Relaxed surfaces of Ga7AlBi8 (F-43m)

Miller indices refer to the conventional cell with roughly a = 12.7 Å. A slab's termination, or an adsorbate's site, needn't be the most stable one. Unless it was free, the lattice is the bulk crystal's, which may come from another functional.

A (110) slab (3 Al, 24 Bi and 21 Ga atoms), relaxed in PBEsol with the first 16 atoms held:
48
Lattice="8.9609 0 0 0 12.6727 0 0 0 25.6669" pbc="T T F"
Ga 0 -0.001 11.71
Al 4.48 0 11.71
Bi 2.24 4.752 11.71
Bi 6.721 4.752 11.71
Ga 0 6.337 11.71
Ga 4.48 6.336 11.71
Bi 2.234 11.085 11.71
Bi 6.726 11.085 11.71
Bi 0 7.924 13.945
Bi 0 1.584 13.951
Bi 4.48 1.588 13.956
Ga 2.241 3.168 13.951
Ga 6.72 3.168 13.951
Bi 4.48 7.92 13.951
Ga 2.24 9.504 13.95
Ga 6.721 9.504 13.95
Bi 2.249 4.557 6.957
Bi 6.711 4.557 6.957
Bi 2.24 10.908 6.98
Bi 6.721 10.908 6.98
Al 0 5.862 7.82
Ga 4.48 5.894 7.785
Ga 0 12.231 7.8
Ga 4.48 12.231 7.806
Ga 2.237 3.268 9.386
Ga 6.724 3.268 9.386
Ga 2.24 9.594 9.395
Ga 6.721 9.594 9.395
Bi 0 1.657 9.519
Bi 4.48 1.665 9.515
Bi 0 7.991 9.514
Bi 4.48 7.986 9.515
Bi 2.238 4.822 16.145
Bi 6.723 4.822 16.145
Bi 2.241 11.162 16.14
Bi 6.72 11.162 16.14
Ga 0 0.095 16.27
Ga 4.48 0.1 16.275
Al 0 6.445 16.284
Ga 4.48 6.421 16.261
Ga 2.244 2.727 17.866
Ga 6.717 2.727 17.866
Ga 2.242 9.057 17.853
Ga 6.719 9.057 17.853
Bi 0 1.408 18.683
Bi 4.48 1.404 18.696
Bi 4.48 7.731 18.678
Bi 0 7.755 18.71

A (100) slab (2 Al, 16 Bi and 14 Ga atoms), relaxed in PBEsol:
32
Lattice="8.9609 0 0 0 8.9609 0 0 0 27.1327" pbc="T T F"
Bi 0.367 2.247 8.723
Bi 4.053 2.227 8.696
Ga 6.688 2.268 8.748
Ga 2.273 6.693 8.748
Bi 4.908 6.734 8.696
Bi 8.594 6.714 8.723
Ga 0 0 10.383
Ga 4.48 0 10.384
Ga 0 4.48 10.392
Al 4.48 4.48 10.35
Bi 6.722 0.031 11.992
Bi 6.714 4.435 11.987
Bi 2.247 4.526 11.987
Bi 2.239 8.93 11.992
Ga 2.246 2.25 13.511
Ga 6.715 6.711 13.511
Ga 6.73 2.235 13.622
Ga 2.23 6.726 13.622
Bi 0.046 2.233 15.145
Bi 4.45 2.241 15.141
Bi 4.511 6.72 15.141
Bi 8.915 6.728 15.145
Ga 4.48 0 16.748
Ga 0 4.48 16.741
Al 0 0 16.783
Ga 4.48 4.48 16.75
Bi 6.707 0.427 18.436
Ga 2.212 2.207 18.384
Bi 6.727 4.114 18.41
Bi 2.234 4.847 18.41
Ga 6.749 6.754 18.384
Bi 2.254 8.534 18.436

A (210) slab (4 Al, 32 Bi and 28 Ga atoms), relaxed in PBEsol with the first 20 atoms held:
64
Lattice="12.6727 0 0 -6.3363 14.1685 0 0 0 25.8021" pbc="T T F"
Bi 1.584 4.959 11.486
Bi 7.924 4.964 11.484
Bi -1.584 12.043 11.486
Bi 4.748 12.045 11.491
Ga 0 2.834 12.194
Al 6.336 2.834 12.194
Ga -3.168 9.917 12.194
Ga 3.168 9.919 12.195
Bi 1.584 0.709 12.903
Bi 7.924 0.703 12.905
Bi -1.588 7.791 12.897
Bi 4.752 7.793 12.903
Ga 3.168 5.667 13.612
Ga 9.504 5.668 13.611
Ga 0.001 12.752 13.611
Ga 6.336 12.752 13.611
Bi -1.584 3.542 14.32
Bi 4.748 3.544 14.325
Bi -4.752 10.626 14.32
Bi 1.588 10.632 14.318
Bi -2.071 11.22 7.463
Bi 4.246 11.226 7.455
Bi -1.398 6.471 8.388
Bi 4.934 6.481 8.401
Bi -4.285 13.222 8.35
Bi 2.035 13.219 8.369
Ga -2.74 8.86 8.629
Ga 3.59 8.874 8.645
Ga 0.015 11.549 9.298
Al 6.351 11.537 9.294
Ga 1.744 2.044 9.66
Ga 8.081 2.045 9.696
Ga 3.712 4.482 9.818
Ga 10.041 4.485 9.805
Bi 4.962 2.022 9.854
Bi 11.297 2.028 9.867
Bi 1.393 9.277 10.143
Bi 7.744 9.266 10.137
Ga -0.067 7.047 10.721
Ga 6.27 7.054 10.728
Ga -3.157 14.134 10.743
Ga 3.189 14.137 10.748
Ga 3.103 1.451 15.082
Ga 9.435 1.452 15.084
Al 0.021 8.526 15.075
Ga 6.349 8.532 15.059
Bi -1.78 13.388 15.66
Bi 4.565 13.403 15.673
Bi 1.791 6.457 15.945
Bi 8.124 6.471 15.944
Ga 0.54 4.001 16
Ga 6.867 4.016 16
Ga -1.468 6.415 16.068
Ga 4.896 6.453 16.157
Ga -3.152 11.111 16.512
Ga 3.184 11.131 16.502
Al -5.874 13.783 17.125
Ga 0.408 13.802 17.165
Bi 1.792 2.03 17.421
Bi 8.095 2.019 17.412
Bi 5.205 9.462 17.434
Bi -1.131 9.454 17.457
Bi 1.095 11.449 18.334
Bi 7.443 11.422 18.353

A (531) slab (5 Al, 40 Bi and 35 Ga atoms), relaxed in PBEsol with the first 28 atoms held:
80
Lattice="15.5208 0 0 -2.5868 15.3037 0 0 0 25.1814" pbc="T T F"
Ga 0 0 10.717
Ga 7.76 0 10.717
Ga -1.294 7.651 10.717
Ga 6.467 7.652 10.718
Bi 3.884 7.219 11.525
Bi 11.644 7.208 11.52
Bi 2.587 14.87 11.514
Bi 10.347 14.866 11.52
Ga 3.88 1.967 11.787
Ga 11.641 1.968 11.788
Ga 2.587 9.619 11.788
Al 10.347 9.619 11.788
Bi 1.293 1.53 12.591
Bi 9.054 1.531 12.591
Bi 0 9.182 12.592
Bi 7.754 9.181 12.593
Ga -0.001 3.935 12.859
Ga 7.76 3.935 12.859
Ga -1.294 11.587 12.86
Ga 6.467 11.586 12.859
Bi 5.174 3.498 13.662
Bi 12.934 3.501 13.656
Bi 3.884 11.144 13.662
Bi 11.644 11.154 13.667
Ga 3.88 5.903 13.93
Ga 11.641 5.903 13.93
Al 2.587 13.555 13.93
Ga 10.348 13.555 13.931
Bi 3.335 7.293 7.317
Bi 9.805 14.912 7.305
Bi 7.796 0.959 8.132
Bi 15.064 0.951 8.105
Bi -1.251 8.617 8.136
Bi 6.012 8.62 8.11
Ga 1.463 8.993 8.314
Al 10.528 1.315 8.362
Ga 2.427 0.657 9.227
Bi 3.884 3.155 9.235
Ga 6.638 3.189 9.189
Ga 14.19 3.284 9.172
Ga 10.344 6.135 9.24
Bi 10.328 10.825 9.228
Ga 13.08 10.837 9.185
Ga 5.124 10.949 9.178
Ga 8.902 8.296 9.276
Ga 1.265 13.791 9.255
Bi 11.51 3.572 9.496
Al 2.786 5.715 9.542
Bi 2.439 11.222 9.498
Ga 9.25 13.384 9.537
Bi 0.131 5.254 10.406
Bi 6.606 12.912 10.408
Bi 7.88 5.271 10.459
Bi -1.192 12.916 10.454
Bi 8.968 5.712 14.611
Bi -0.103 13.378 14.607
Bi 1.27 5.543 14.677
Bi 7.738 13.196 14.675
Ga 8.971 0.272 15.029
Ga -0.063 7.931 15.032
Ga 0.88 0.446 15.136
Ga 7.363 8.077 15.131
Ga 4.602 1.706 15.739
Ga 11.07 9.365 15.746
Bi 12.951 7.15 15.978
Bi 3.889 14.804 16.009
Al 12.92 2.208 16.076
Bi 4.967 7.267 16.105
Ga 3.905 9.83 16.068
Ga 0.63 11.314 16.125
Bi 11.424 14.932 16.104
Ga 9.671 3.656 16.16
Ga 0.62 3.789 16.643
Ga 7.11 11.443 16.648
Bi 1.385 9.046 17.143
Bi 10.413 1.377 17.158
Bi 2.253 1.644 17.198
Bi 8.723 9.286 17.2
Bi 4.658 12.009 17.649
Bi 13.71 4.405 17.668

A (310) slab (6 Al, 48 Bi and 42 Ga atoms), relaxed in PBEsol with the first 32 atoms held:
96
Lattice="12.6727 0 0 0 20.0372 0 0 0 25.4882" pbc="T T F"
Bi 4.748 1.004 11.248
Bi 11.089 1.002 11.242
Al 0 6.011 11.243
Ga 6.336 6.011 11.243
Bi 4.748 11.018 11.237
Bi 11.089 11.021 11.243
Ga -0.001 16.03 11.243
Ga 6.337 16.03 11.243
Bi 1.588 4.002 12.247
Bi 7.92 4.008 12.244
Ga 3.168 9.017 12.244
Ga 9.504 9.017 12.245
Bi 1.584 14.026 12.245
Bi 7.924 14.031 12.242
Ga 3.168 19.036 12.245
Ga 9.504 19.035 12.244
Ga 0.001 2.004 13.246
Ga 6.336 2.004 13.246
Bi 4.752 7.013 13.246
Ga 0 12.022 13.246
Al 6.336 12.022 13.246
Bi 4.752 17.032 13.246
Bi 11.085 17.029 13.241
Bi 11.085 7.016 13.251
Bi 1.588 0.005 14.246
Bi 7.92 0 14.248
Ga 3.168 5.009 14.248
Ga 9.504 5.01 14.248
Bi 1.584 10.019 14.248
Ga 3.168 15.028 14.249
Ga 9.504 15.028 14.248
Bi 7.924 10.013 14.251
Bi 4.371 9.546 7.331
Bi 10.602 9.615 7.338
Bi 4.226 19.699 7.315
Bi 10.573 19.767 7.332
Bi 2.164 11.655 7.909
Bi 2.025 1.755 7.982
Bi 8.376 1.812 7.977
Bi 8.447 11.733 7.989
Ga 3.69 7.393 8.833
Ga 3.625 17.538 8.85
Ga 9.906 17.565 8.788
Ga 10 7.438 8.885
Ga 1.722 4.974 8.967
Ga 8.059 5.01 8.961
Bi 4.893 15.096 9.035
Bi 11.289 15.076 8.996
Ga 8.07 15.213 8.991
Ga 0.006 0.227 9.123
Al 6.309 0.276 9.079
Bi 4.918 4.93 9.071
Bi 11.243 4.967 9.051
Ga 0.04 10.137 9.055
Ga 6.381 10.263 9.131
Al 0.317 12.862 9.816
Ga 3.258 13.081 10.136
Ga 9.561 13.092 10.137
Ga 3.164 2.963 10.211
Ga 9.514 2.984 10.218
Bi 1.469 8.084 10.276
Bi 7.755 8.119 10.281
Bi 1.407 18.139 10.274
Bi 7.7 18.205 10.303
Bi 4.544 2.864 15.203
Bi 10.898 2.876 15.209
Bi 4.57 12.909 15.217
Bi 10.879 12.884 15.198
Ga 0.012 8.018 15.307
Ga 6.343 8.016 15.304
Ga 6.337 18.058 15.31
Al 12.659 18.064 15.323
Ga 3.14 0.741 16.409
Ga 9.49 0.758 16.409
Bi 1.747 6.02 16.439
Bi 8.083 6.034 16.444
Ga 9.498 10.748 16.409
Ga 3.175 10.77 16.389
Ga 11.204 15.908 16.43
Bi 1.719 16.032 16.424
Bi 8.074 16.044 16.444
Ga 4.892 5.89 16.459
Ga 11.221 5.903 16.472
Ga 4.889 15.965 16.487
Ga 0.469 3.559 16.63
Al 6.815 3.553 16.575
Ga 0.468 13.565 16.601
Ga 6.825 13.575 16.636
Bi 5.242 9.29 17.508
Bi 11.584 9.287 17.513
Bi 5.228 19.323 17.521
Bi 11.561 19.335 17.546
Bi 1.088 11.404 18.137
Bi 1.074 1.395 18.17
Bi 7.411 1.396 18.161
Bi 7.418 11.389 18.158
